Computed properties of Mg2HgBN3 (P63/mmc)

Mg2HgBN3 was modelled from Mg2ZnBN3 (P63/mmc; itself a constructed crystal) by replacing Zn by Hg.

Method
The geometry is from r2SCAN (VASP, 520 eV cutoff) under symmetry constraints. Values from PBEsol (VASP), the machine-learned potential PET-OMat-S and GAM (VASP) follow a separate relaxation.

Computing times, on virtual CPUs of a shared AMD EPYC server
Method | k-points | One run
r2SCAN (VASP) | 9×9×2 | not given
r2SCAN (GPAW) | 9×9×2 | 4.6 min on 8 CPUs
PBEsol (VASP) | 9×9×2 | not given
GAM (VASP) | 9×9×2 | not given
revTPSS (VASP) | 9×9×2 | not given
PET-OMat-S | n/a | under 1 s on 1 CPU
One run is the wall time to compute the 14-atom cell from scratch, at fixed geometry with those k-points, plus any analysis of its bands, orbitals and charges, which differs between methods.

A machine-learned potential finds that this structure, once disturbed, distorts and gains at least 44 meV per atom. GAM is a nonseparable gradient functional of the Minnesota family, made for molecules, including those with transition metals.

Structure
Hexagonal, P63/mmc (No. 194), with a = 3.704 Å, c = 16.695 Å
B 2a (0, 0, 0)
N 2c (1/3, 2/3, 1/4), 4e (0, 0, 0.0805)
Mg 4f (1/3, 2/3, 0.1205)
Hg 2b (0, 0, 1/4)

Mg has 4 N at 2.16 to 2.24 Å; Hg has 3 N at 2.14 Å.

Properties
Property | r2SCAN | PBEsol | PET-OMat-S | GAM
Formation energy (eV/atom) | −0.498 | −0.422 | −0.392 | 0.068
Volume per atom (Å³) | 14.17 | 14.09 | 14.41 | 14.89
Highest TO phonon at Γ (cm⁻¹) | n/a | 1740 | 1761 | 1740

It has no band gap in r2SCAN. Local-orbital LDA in the program SIESTA disagrees on the formation energy, giving −0.796 eV/atom.

Stability
At 0 K, PBEsol finds it unstable against strain.